Relaxed structures from a DFT study of an O vacancy near the interface of Al2O3 on Al0.25Ga0.75N(0001)

They can include metastable forms and reference structures, such as a clean host or a free molecule. Learned potentials proposed many of the starting structures, and made any amorphous part.

A periodic cell (Al71Ga56H4N75O78, charge -2), relaxed in r2SCAN:
284
Lattice="11.4785 0 0 -0.4415 11.47 0 -0.3357 -0.4538 23.5157" pbc="T T T"
N 5.586 3.186 0.014
N 0.802 10.1 0.04
N 2.544 3.997 0.092
N 10.964 4.8 0.104
N 7.862 5.501 0.059
N 0.361 1.687 0.18
N 8.738 2.402 0.15
N 4.715 6.299 0.194
N 6.921 8.597 0.173
N 3.952 9.34 0.238
N 6.54 0.171 0.301
N 1.745 7.088 0.258
N 10.049 7.85 0.315
N 9.113 10.924 0.321
Al 5.178 1.462 0.714
Ga 2.183 2.181 0.716
Ga 7.367 3.727 0.693
Ga 2.563 10.635 0.747
Ga 10.49 3.012 0.751
Ga 4.326 4.473 0.763
Ga 1.235 5.26 0.795
Ga 9.587 6.006 0.813
Ga 6.548 6.766 0.78
Al 3.49 7.583 0.838
Ga 0.364 8.362 0.843
Ga 10.96 11.346 0.8
Al 8.287 0.724 0.879
Ga 8.67 9.093 0.898
Al 5.668 9.843 0.852
N 5.171 1.396 2.654
N 2.156 2.17 2.687
N 10.519 2.973 2.698
N 7.397 3.729 2.679
N 4.317 4.492 2.713
N 1.244 5.309 2.744
N 6.523 6.801 2.729
N 3.399 7.564 2.721
N 5.661 9.896 2.735
N 2.552 10.676 2.706
N 10.947 11.374 2.741
N 8.237 0.686 2.752
N 9.615 6.017 2.76
N 0.398 8.31 2.783
N 8.725 9.092 2.81
Al 6.501 0.186 3.336
Al 3.445 0.935 3.33
Ga 5.638 3.196 3.32
Ga 2.549 3.977 3.341
Ga 3.868 9.369 3.344
Ga 0.368 1.7 3.354
Ga 8.738 2.478 3.354
Ga 10.955 4.748 3.38
Ga 7.833 5.505 3.361
Ga 4.752 6.286 3.352
Al 1.685 7.048 3.37
Ga 10.072 7.81 3.384
Ga 6.952 8.582 3.405
Ga 0.809 10.119 3.393
Ga 9.163 10.894 3.393
N 6.521 0.176 5.235
N 3.407 0.893 5.247
N 0.312 1.72 5.312
N 8.785 2.475 5.312
N 5.646 3.211 5.277
N 2.547 3.975 5.293
N 10.929 4.703 5.34
N 7.81 5.544 5.314
N 4.797 6.314 5.309
N 1.667 7.035 5.267
N 10.035 7.838 5.334
N 3.84 9.386 5.295
N 0.828 10.127 5.34
N 9.17 10.834 5.345
N 6.989 8.559 5.357
Ga 8.285 0.679 5.926
Ga 5.176 1.427 5.904
Ga 2.099 2.191 5.944
Al 10.505 2.955 5.947
Ga 7.416 3.731 5.92
Ga 4.321 4.505 5.893
Ga 9.608 6.024 5.923
Al 6.529 6.805 5.913
Ga 3.429 7.58 5.92
Ga 0.35 8.325 5.938
Al 8.734 9.083 5.932
Ga 5.632 9.867 5.917
Al 2.553 10.631 5.922
Ga 11.388 -0.084 5.961
Ga 1.225 5.253 5.951
N 4.268 4.491 7.838
N 6.531 6.803 7.803
N 8.751 9.094 7.829
N 2.571 10.602 7.824
N -0.058 -0.054 7.923
N 8.282 0.703 7.889
N 5.159 1.443 7.859
N 2.056 2.225 7.928
N 10.493 2.897 7.859
N 7.437 3.695 7.878
N 1.254 5.221 7.93
N 9.619 6.007 7.869
N 3.433 7.623 7.878
N 0.348 8.312 7.89
N 5.582 9.873 7.87
Ga 5.626 3.233 8.446
Ga 4.755 6.294 8.421
Ga 6.961 8.614 8.443
Ga 6.501 0.189 8.506
Ga 3.394 0.917 8.512
Al 0.328 1.686 8.541
Al 8.746 2.443 8.464
Al 2.571 3.965 8.483
Ga 10.91 4.712 8.508
Ga 7.841 5.519 8.472
Ga 1.677 7.047 8.514
Ga 10.058 7.788 8.511
Al 3.855 9.376 8.477
Ga 0.811 10.091 8.537
Ga 9.193 10.88 8.499
N 4.765 6.27 10.348
N 8.77 2.459 10.352
N 5.598 3.265 10.392
N 2.655 3.972 10.399
N 7.812 5.529 10.428
N 6.934 8.689 10.383
N 3.855 9.412 10.382
N 9.211 10.872 10.449
N 6.46 0.198 10.477
N 3.368 0.88 10.49
N 0.295 1.676 10.494
N 10.873 4.683 10.486
N 1.69 7.019 10.499
N 10.06 7.752 10.466
N 0.857 10.039 10.508
Ga 7.401 3.709 10.923
Ga 1.23 5.187 10.894
Ga 5.119 1.507 11.039
Al 10.451 2.921 11.043
Al 4.375 4.555 10.998
Ga 6.503 6.857 10.957
Ga 3.489 7.591 10.977
Ga 8.745 9.097 11.001
Al 5.597 9.902 10.99
Ga 8.281 0.674 11.06
Ga 2.079 2.219 11.057
Al 2.551 10.597 11.123
Ga -0.062 -0.193 11.175
Ga 9.543 5.997 11.183
Ga 0.339 8.252 11.155
H 8.32 0.693 12.594
O 1.151 4.963 12.732
O 6.592 7.316 12.735
O 5.352 9.886 12.739
O 7.317 3.359 12.765
O 4.712 4.748 12.776
O 3.867 7.473 12.79
O 9.051 8.945 12.833
O 4.722 2.019 12.869
O 10.39 2.957 12.876
O 2.595 10.799 12.934
O 1.862 2.401 12.988
O 8.99 6.086 13.03
O -0.25 10.684 12.977
O 0.22 7.862 13.074
Al 5.672 3.38 13.639
Al 8.151 7.625 13.56
Al 8.746 2.838 13.742
Al 0.509 3.519 13.66
Al 5.323 8.265 13.696
Al 3.967 6.028 13.811
Al 0.818 6.35 13.783
Al 4.179 10.701 13.826
Al 10.562 9.18 13.942
Al 3.301 2.156 13.997
Al 1.112 11.165 14.176
O 8.63 1.268 14.618
O -0.374 5.345 14.619
O 2.386 6.161 14.667
O 5.481 0.396 14.836
Al 9.327 5.684 14.809
O 6.952 8.539 14.763
O 4.12 3.504 14.889
O 5.09 6.751 14.928
O 4.24 9.279 14.865
O 0.362 0.816 14.967
O 9.584 7.586 14.999
O 3.024 0.733 15.057
O 6.655 2.905 15.105
O 9.009 3.93 15.06
O 0.737 9.674 15.13
O 9.448 10.181 15.117
Al 10.115 0.439 15.227
Al 6.989 1.081 15.439
O 0.843 3.326 15.396
O 7.511 5.831 15.55
Al 7.98 9.533 15.85
Al 6.497 7.217 16.017
Al 7.485 4.12 16.19
Al -0.108 4.697 16.33
Al 4.434 0.764 16.389
Al 2.331 6.349 16.433
O 7.221 10.999 16.404
Al 0.557 1.845 16.527
Al 4.316 3.841 16.625
Al 4.01 9.012 16.552
O 2.482 8.101 16.733
O 10.272 1.264 16.753
O 9.745 5.675 16.818
Al 0.978 9.159 16.78
O 0.737 6.082 16.927
Al 9.64 7.464 16.903
O 6.1 1.334 17.049
O 7.975 8.159 16.988
O 5.915 4.404 17.244
O 5.295 7.937 17.221
O 3.762 2.27 17.262
O 3.267 5.132 17.306
O 10.802 8.77 17.296
O 3.928 10.642 17.285
O -0.19 3.357 17.552
O 8.485 3.69 17.673
Al 7.132 0.288 17.929
Al 9.608 2.368 17.941
O 1.561 9.828 18.368
Al 9.097 5.24 18.55
O 8.467 1.098 18.64
O 9.723 7.113 18.856
Al 5.058 7.582 18.946
Al 1.462 0.001 18.989
Al 3.48 2.302 19.037
Al 10.255 9.19 18.975
Al 5.938 4.582 19.055
O 5.872 10.7 19.08
O 2.152 3.56 19.213
Al 2.916 5.241 19.231
O 3.727 8.722 19.243
O 8.653 10.01 19.18
Al 4.049 10.56 19.19
O -0.663 10.903 19.183
Al 0.294 3.333 19.331
O 4.659 5.912 19.303
O 3.386 0.539 19.402
O 1.691 6.572 19.362
O 10.542 2.047 19.478
O 10.668 4.834 19.464
Al 1.929 8.384 19.519
Al 9.822 0.375 19.556
O 4.936 3.199 19.59
O 7.559 5.144 19.575
Al -0.177 6.567 19.675
Al 7.086 9.605 19.716
O 6.492 8.007 19.796
O 0.111 8.421 19.937
O 1.567 -0.326 20.994
O 6.744 1.973 21.237
O 0.552 3.525 21.199
O 3.056 5.037 21.154
O 3.958 10.536 21.152
O 9.289 0.516 21.282
O 3.417 2.208 21.323
O 2.039 8.602 21.333
O 5.819 4.705 21.441
O 10.813 6.281 21.437
Al 3.153 0.371 21.533
Al 5.294 2.868 21.488
O 8.946 3.769 21.461
Al 7.612 5.063 21.532
O 7.218 9.683 21.484
O 8.023 6.858 21.596
O 4.812 7.568 21.576
O 10.007 9.199 21.593
Al 0.466 9.545 21.608
Al 2.243 3.557 21.734
Al 10.602 4.464 21.715
Al 8.361 2.036 21.778
Al 4.471 5.821 21.849
Al 6.619 7.995 21.754
Al 3.66 8.932 21.894
Al 9.637 7.462 22.007
Al 8.736 10.39 22.025
H 0.022 1.207 22.672
H 6.24 -0.298 22.791
H 1.373 6.66 22.753
N 3.165 0.446 23.497

A periodic cell (Al71Ga56H4N75O78), relaxed in r2SCAN:
284
Lattice="11.4785 0 0 -0.4415 11.47 0 -0.3357 -0.4538 23.5157" pbc="T T T"
N 5.593 3.193 0.035
N 3.513 0.917 0.065
N 2.552 3.994 0.101
N 10.969 4.8 0.116
N 7.865 5.507 0.072
N 0.806 10.076 0.145
N 0.37 1.683 0.22
N 8.747 2.408 0.167
N 4.717 6.309 0.194
N 6.924 8.607 0.176
N 3.946 9.354 0.229
N 6.548 0.18 0.315
N 1.742 7.085 0.275
N 10.049 7.845 0.331
N 9.124 10.93 0.336
Al 5.192 1.472 0.743
Ga 2.186 2.187 0.747
Ga 7.376 3.733 0.694
Ga 10.5 3.01 0.758
Ga 4.331 4.484 0.763
Ga 1.241 5.256 0.797
Ga 9.589 6.006 0.816
Ga 6.55 6.775 0.772
Al 3.491 7.593 0.834
Al 5.666 9.85 0.847
Ga 2.569 10.64 0.782
Ga 10.965 11.343 0.834
Al 8.297 0.726 0.886
Ga 0.358 8.344 0.88
Ga 8.674 9.098 0.897
N 5.181 1.403 2.68
N 2.157 2.176 2.716
N 10.523 2.974 2.711
N 7.402 3.731 2.687
N 4.321 4.496 2.72
N 6.527 6.803 2.729
N 3.401 7.568 2.724
N 5.662 9.899 2.737
N 2.56 10.675 2.739
N 8.244 0.687 2.764
N 1.25 5.305 2.752
N 9.618 6.015 2.769
N 0.395 8.3 2.815
N 8.726 9.093 2.815
N 10.949 11.375 2.773
Al 6.507 0.187 3.342
Al 3.45 0.939 3.343
Ga 5.644 3.202 3.324
Ga 2.555 3.981 3.348
Ga 4.755 6.291 3.346
Ga 0.369 1.702 3.365
Ga 8.741 2.479 3.355
Ga 10.959 4.75 3.381
Ga 7.835 5.508 3.356
Al 1.69 7.044 3.378
Ga 10.068 7.808 3.389
Ga 6.952 8.584 3.4
Ga 3.875 9.368 3.351
Ga 0.812 10.115 3.402
Ga 9.164 10.892 3.399
N 6.521 0.177 5.241
N 3.408 0.897 5.258
N 0.314 1.722 5.32
N 8.784 2.477 5.314
N 5.646 3.216 5.279
N 2.547 3.977 5.299
N 10.931 4.705 5.341
N 7.811 5.544 5.31
N 4.796 6.314 5.304
N 1.67 7.031 5.275
N 10.033 7.836 5.337
N 3.843 9.384 5.3
N 0.828 10.124 5.347
N 9.17 10.836 5.35
N 6.988 8.56 5.353
Ga 8.284 0.679 5.924
Ga 5.178 1.43 5.902
Ga 2.1 2.19 5.945
Al 10.505 2.957 5.948
Ga 7.416 3.733 5.917
Ga 4.322 4.508 5.89
Ga 9.606 6.023 5.919
Al 6.53 6.805 5.908
Ga 3.432 7.578 5.918
Ga 0.348 8.322 5.934
Al 8.732 9.082 5.93
Ga 5.634 9.866 5.915
Al 2.554 10.63 5.923
Ga 11.39 -0.085 5.959
Ga 1.224 5.253 5.952
N 4.269 4.492 7.83
N 6.53 6.801 7.797
N 8.749 9.088 7.824
N 2.57 10.601 7.821
N -0.059 -0.058 7.915
N 8.282 0.701 7.881
N 5.16 1.442 7.851
N 2.057 2.222 7.921
N 10.494 2.899 7.857
N 7.435 3.696 7.87
N 1.25 5.219 7.926
N 9.614 6.006 7.86
N 3.434 7.617 7.87
N 0.346 8.307 7.881
N 5.584 9.87 7.862
Ga 5.625 3.232 8.44
Ga 4.757 6.292 8.419
Ga 6.959 8.611 8.441
Ga 6.5 0.188 8.499
Ga 3.395 0.916 8.506
Al 0.328 1.682 8.535
Al 8.744 2.443 8.46
Al 2.572 3.963 8.475
Ga 10.902 4.714 8.502
Ga 7.838 5.518 8.469
Ga 1.678 7.047 8.504
Ga 10.056 7.786 8.504
Al 3.856 9.373 8.471
Ga 0.81 10.087 8.525
Ga 9.191 10.876 8.49
N 8.765 2.458 10.344
N 4.761 6.266 10.341
N 5.593 3.264 10.378
N 2.649 3.97 10.382
N 7.806 5.527 10.418
N 10.057 7.748 10.449
N 6.929 8.686 10.376
N 3.852 9.408 10.368
N 9.205 10.868 10.432
N 6.454 0.198 10.46
N 3.364 0.881 10.474
N 0.294 1.671 10.482
N 10.867 4.686 10.47
N 1.69 7.02 10.478
N 0.853 10.033 10.485
Ga 7.394 3.706 10.917
Ga 1.228 5.189 10.876
Ga 5.116 1.506 11.029
Al 10.447 2.919 11.034
Al 4.371 4.55 10.993
Ga 6.498 6.854 10.961
Ga 3.489 7.591 10.97
Ga 8.74 9.094 10.995
Al 5.591 9.902 10.989
Ga 8.276 0.671 11.055
Ga 2.077 2.218 11.052
Ga 0.334 8.248 11.14
Al 2.547 10.593 11.105
Ga -0.069 -0.202 11.157
Ga 9.535 5.999 11.176
H 8.317 0.657 12.585
O 7.306 3.347 12.749
O 1.155 4.961 12.701
O 6.584 7.32 12.732
O 5.336 9.908 12.732
O 4.71 4.739 12.768
O 3.868 7.481 12.775
O 9.044 8.929 12.815
O 4.715 2.005 12.852
O 10.383 2.961 12.856
O -0.258 10.657 12.935
O 2.581 10.789 12.909
O 1.862 2.405 12.963
O 8.991 6.078 13.008
O 0.217 7.835 13.033
Al 5.666 3.364 13.64
Al 0.499 3.533 13.643
Al 8.145 7.616 13.563
Al 8.737 2.841 13.731
Al 5.319 8.288 13.697
Al 3.985 6.036 13.793
Al 0.829 6.338 13.765
Al 4.162 10.729 13.831
Al 10.55 9.161 13.929
Al 3.29 2.145 13.987
Al 1.101 11.132 14.141
O 8.623 1.262 14.583
O -0.366 5.316 14.58
O 2.402 6.132 14.632
O 5.495 0.407 14.84
Al 9.338 5.679 14.803
O 6.946 8.55 14.756
O 0.358 0.804 14.903
O 4.125 3.474 14.887
O 5.084 6.767 14.927
O 4.238 9.301 14.861
O 3.042 0.7 15.026
O 9.001 3.931 15.042
O 9.577 7.58 14.979
O 6.661 2.909 15.097
O 0.709 9.62 15.07
O 9.441 10.182 15.09
Al 10.11 0.441 15.189
Al 7.004 1.086 15.441
O 0.866 3.321 15.367
O 7.51 5.843 15.547
Al 7.977 9.545 15.842
Al 6.493 7.229 16.02
Al 7.49 4.126 16.183
Al -0.089 4.708 16.311
Al 4.458 0.771 16.387
Al 2.369 6.328 16.398
O 7.242 11.016 16.418
Al 0.569 1.835 16.459
Al 4.019 9.027 16.549
Al 4.323 3.824 16.624
O 10.276 1.303 16.695
O 2.519 8.075 16.679
Al 0.967 9.035 16.696
O 9.763 5.66 16.776
O 0.75 6.13 16.85
Al 9.612 7.446 16.915
O 7.962 8.174 16.983
O 6.12 1.351 17.055
O 5.917 4.404 17.243
O 5.292 7.948 17.233
O 3.773 2.26 17.279
O 3.262 5.108 17.308
O 10.776 8.763 17.255
O 3.94 10.656 17.296
O -0.145 3.374 17.538
O 8.498 3.692 17.666
Al 7.156 0.316 17.944
Al 9.641 2.378 17.92
O 1.527 9.788 18.247
Al 1.487 0.061 18.497
Al 9.099 5.236 18.542
O 8.518 1.099 18.647
O 9.694 7.047 18.816
Al 10.348 9.301 18.915
Al 5.047 7.608 18.961
Al 3.501 2.298 19.064
Al 5.938 4.587 19.05
O 5.886 10.725 19.098
O -0.556 10.997 19.125
O 2.157 3.535 19.226
Al 2.909 5.245 19.229
O 8.737 10.037 19.236
Al 4.027 10.592 19.201
O 3.214 0.524 19.311
Al 0.299 3.38 19.331
O 4.656 5.924 19.31
O 1.675 6.572 19.349
O 3.7 8.749 19.264
O 10.599 2.064 19.453
O 10.668 4.833 19.473
Al 1.888 8.4 19.509
Al 9.892 0.411 19.576
O 4.956 3.19 19.608
O 7.557 5.134 19.582
Al -0.208 6.582 19.663
Al 7.13 9.63 19.71
O 6.489 8.044 19.801
O 0.08 8.42 19.887
O 3.899 10.592 21.144
O 0.559 3.544 21.209
O 3.059 5.033 21.156
O 1.476 -0.278 21.318
O 9.34 0.541 21.3
O 6.757 1.966 21.267
O 3.422 2.183 21.32
O 2 8.613 21.333
O 10.809 6.291 21.439
Al 5.309 2.867 21.501
O 8.952 3.776 21.475
O 5.821 4.71 21.46
Al 7.615 5.072 21.522
O 7.256 9.698 21.486
Al 3.066 0.374 21.629
O 8.025 6.87 21.603
O 4.805 7.591 21.577
Al 2.249 3.55 21.733
Al 10.607 4.475 21.717
Al 6.625 8.018 21.745
O 10.056 9.21 21.657
Al 0.469 9.585 21.72
Al 8.378 2.043 21.79
Al 4.473 5.834 21.839
Al 3.634 8.956 21.87
Al 9.643 7.474 22.017
Al 8.773 10.406 22.031
H 0.064 1.165 22.714
H 6.247 -0.272 22.805
H 1.355 6.665 22.771

A periodic cell (Al71Ga56H4N75O78, charge +2), relaxed in r2SCAN:
284
Lattice="11.4785 0 0 -0.4415 11.47 0 -0.3357 -0.4538 23.5157" pbc="T T T"
N 5.608 3.185 0.018
N 3.515 0.901 0.077
N 2.566 3.987 0.101
N 10.986 4.797 0.144
N 7.89 5.501 0.077
N 0.828 10.066 0.117
N 0.384 1.68 0.213
N 8.768 2.401 0.169
N 4.741 6.301 0.197
N 6.951 8.606 0.183
N 3.982 9.352 0.243
N 6.562 0.179 0.319
N 1.764 7.08 0.287
N 9.14 10.937 0.316
N 10.064 7.844 0.352
Ga 7.399 3.731 0.707
Al 5.213 1.467 0.759
Ga 2.188 2.196 0.767
Ga 10.511 3.009 0.784
Ga 4.345 4.481 0.769
Ga 1.259 5.255 0.819
Ga 9.604 6.004 0.844
Ga 6.574 6.774 0.785
Al 3.515 7.585 0.845
Ga 2.588 10.61 0.803
Ga 10.975 11.336 0.827
Al 8.313 0.724 0.895
Ga 0.375 8.332 0.898
Ga 8.692 9.107 0.909
Al 5.697 9.848 0.868
N 5.186 1.405 2.679
N 2.163 2.177 2.719
N 10.53 2.975 2.724
N 7.408 3.731 2.688
N 4.328 4.495 2.718
N 6.536 6.806 2.735
N 3.412 7.57 2.729
N 5.673 9.902 2.749
N 2.567 10.674 2.742
N 8.253 0.689 2.767
N 1.259 5.307 2.763
N 9.626 6.017 2.784
N 0.405 8.306 2.821
N 8.735 9.1 2.821
N 10.959 11.375 2.763
Ga 5.649 3.204 3.332
Al 6.515 0.19 3.351
Al 3.456 0.94 3.352
Ga 0.373 1.7 3.374
Ga 8.745 2.48 3.366
Ga 2.563 3.984 3.359
Ga 10.966 4.753 3.396
Ga 7.841 5.51 3.367
Ga 4.764 6.292 3.352
Al 1.7 7.049 3.387
Ga 10.074 7.813 3.398
Ga 6.961 8.587 3.412
Ga 3.886 9.368 3.361
Ga 0.817 10.119 3.413
Ga 9.172 10.897 3.408
N 6.517 0.187 5.246
N 3.408 0.906 5.261
N 0.311 1.727 5.324
N 8.78 2.484 5.319
N 5.643 3.221 5.282
N 2.543 3.983 5.304
N 10.928 4.713 5.35
N 7.807 5.551 5.316
N 4.791 6.32 5.307
N 1.668 7.042 5.279
N 10.03 7.846 5.341
N 3.841 9.394 5.305
N 6.984 8.568 5.362
N 0.827 10.135 5.353
N 9.168 10.844 5.356
Ga 8.278 0.688 5.926
Ga 5.176 1.438 5.91
Ga 2.097 2.197 5.948
Ga 7.41 3.741 5.92
Ga 4.319 4.514 5.891
Ga 9.602 6.033 5.921
Al 6.523 6.811 5.909
Ga 3.429 7.59 5.919
Ga 0.344 8.332 5.933
Al 8.728 9.089 5.935
Ga 5.63 9.878 5.921
Al 2.554 10.641 5.927
Ga 11.385 -0.077 5.964
Al 10.501 2.964 5.95
Ga 1.222 5.264 5.953
N 4.256 4.501 7.829
N 6.51 6.809 7.798
N 8.732 9.096 7.832
N 2.566 10.621 7.827
N -0.076 -0.048 7.924
N 8.265 0.714 7.885
N 5.151 1.456 7.862
N 2.044 2.234 7.926
N 10.482 2.91 7.861
N 7.421 3.707 7.871
N 1.238 5.241 7.927
N 9.602 6.022 7.863
N 3.42 7.639 7.872
N 0.332 8.328 7.88
N 5.57 9.89 7.873
Ga 5.612 3.247 8.443
Ga 4.731 6.302 8.407
Ga 6.936 8.618 8.426
Ga 6.487 0.204 8.512
Ga 3.387 0.936 8.507
Al 0.315 1.693 8.531
Al 8.727 2.457 8.453
Al 2.556 3.981 8.465
Ga 10.891 4.728 8.488
Ga 7.825 5.529 8.457
Ga 1.663 7.073 8.498
Ga 10.048 7.8 8.502
Al 3.844 9.389 8.477
Ga 0.807 10.104 8.507
Ga 9.166 10.887 8.477
N 8.737 2.474 10.337
N 4.714 6.28 10.33
N 5.572 3.284 10.387
N 2.618 3.999 10.369
N 7.785 5.542 10.408
N 6.885 8.685 10.364
N 3.832 9.431 10.392
N 9.157 10.871 10.43
N 6.438 0.217 10.494
N 3.352 0.914 10.489
N 0.271 1.673 10.491
N 10.851 4.703 10.46
N 1.659 7.066 10.473
N 10.042 7.771 10.46
N 0.857 10.066 10.473
Ga 1.208 5.236 10.842
Ga 7.374 3.726 10.917
Ga 6.451 6.851 10.912
Ga 2.057 2.254 11.043
Al 10.419 2.936 11.007
Al 4.336 4.566 10.983
Ga 3.458 7.603 10.978
Ga 8.686 9.086 10.95
Al 5.575 9.912 10.989
Ga -0.111 -0.214 11.087
Ga 8.258 0.7 11.056
Ga 5.098 1.538 11.05
Al 2.54 10.636 11.087
Ga 9.516 6.007 11.156
Ga 0.313 8.292 11.152
H 8.361 0.751 12.599
O 1.133 5.073 12.672
O 6.451 7.244 12.704
O 5.324 9.898 12.746
O 10.346 3.018 12.826
O 7.287 3.362 12.757
O 4.666 4.743 12.76
O 3.786 7.478 12.803
O 8.844 8.858 12.781
O -0.347 10.347 12.817
O 4.681 2.038 12.894
O 1.876 2.547 12.933
O 8.932 6.052 13.001
O 2.545 10.879 12.971
O 0.16 7.846 13.079
Al 0.453 3.652 13.535
Al 7.99 7.515 13.511
Al 5.653 3.408 13.639
Al 8.721 2.833 13.725
Al 5.256 8.239 13.7
Al 3.934 6.009 13.809
Al 0.815 6.383 13.803
Al 10.308 8.995 13.824
Al 4.157 10.679 13.826
Al 0.947 10.931 13.919
Al 3.256 2.275 14.018
O 0.251 0.801 14.351
O -0.402 5.35 14.575
O 8.619 1.284 14.695
O 2.37 6.145 14.673
O 6.907 8.477 14.735
Al 9.302 5.678 14.787
O 5.218 0.479 14.899
O 4.133 3.574 14.93
O 5.041 6.737 14.947
O 4.237 9.286 14.876
O 9.007 3.922 15.039
O 9.568 7.583 14.958
O 9.423 10.159 15.043
Al 10.134 0.413 15.1
O 6.635 2.884 15.092
O 0.862 3.402 15.243
O 0.944 9.862 15.273
Al 6.889 1.075 15.421
O 2.652 1.164 15.362
O 7.492 5.806 15.525
Al 0.896 1.731 15.721
Al 7.944 9.506 15.784
Al 6.475 7.185 16.018
Al 7.512 4.071 16.192
Al -0.095 4.748 16.301
O 7.097 10.947 16.291
Al 2.357 6.355 16.434
Al 4.384 0.842 16.52
O 10.809 1.228 16.549
Al 4.04 9.024 16.567
Al 4.333 3.864 16.676
O 9.725 5.693 16.82
O 0.724 6.178 16.838
O 2.545 8.086 16.767
Al 1.042 9.121 16.814
Al 9.659 7.482 16.908
O 7.992 8.177 16.961
O 6.106 1.333 17.075
O 5.32 7.943 17.237
O 5.954 4.379 17.282
O 3.255 5.133 17.346
O 10.842 8.797 17.267
O 3.909 10.661 17.321
O 3.773 2.321 17.407
O -0.118 3.492 17.541
O 8.6 3.569 17.613
Al 9.918 2.318 17.719
Al 7.211 0.278 17.867
O 8.73 0.989 18.315
Al 9.117 5.114 18.503
O 1.636 9.717 18.451
O 9.781 7.208 18.857
Al 5.113 7.57 18.962
Al 10.295 9.133 18.965
Al 5.975 4.567 19.092
O 5.928 10.739 19.072
O -0.547 10.916 19.099
Al 3.515 2.314 19.197
Al 2.938 5.219 19.248
O 8.746 10.024 19.25
Al 4.071 10.549 19.192
O 3.155 0.526 19.288
O 10.75 1.982 19.346
Al 0.296 3.431 19.321
O 2.157 3.523 19.258
O 4.692 5.899 19.324
O 3.785 8.704 19.313
Al 1.576 -0.356 19.39
O 1.677 6.516 19.378
Al 9.917 0.378 19.498
O 10.64 4.866 19.497
O 7.615 5.1 19.555
Al 1.989 8.283 19.583
O 4.991 3.178 19.677
Al -0.199 6.579 19.712
Al 7.142 9.624 19.718
O 6.544 8.024 19.8
O 0.157 8.432 20.005
O 3.918 10.589 21.127
O 9.356 0.547 21.227
O 6.806 1.948 21.247
O 0.553 3.552 21.208
O 3.103 5.007 21.163
O 1.142 11.046 21.175
O 3.384 2.139 21.287
O 2.087 8.532 21.387
Al 5.388 2.878 21.532
O 8.986 3.763 21.481
O 5.877 4.715 21.452
Al 7.662 5.064 21.541
O 10.832 6.292 21.479
O 7.25 9.707 21.49
O 8.047 6.855 21.603
O 4.861 7.572 21.59
Al 3.154 0.36 21.718
Al 2.245 3.552 21.741
O 10.045 9.189 21.654
Al 0.481 9.405 21.728
Al 8.415 2.036 21.802
Al 10.622 4.477 21.766
Al 6.66 8.011 21.761
Al 4.512 5.821 21.852
Al 3.708 8.933 21.896
Al 9.643 7.459 22.049
Al 8.778 10.416 22.01
H 0.037 1.211 22.707
H 6.277 -0.278 22.81
H 1.382 6.65 22.783
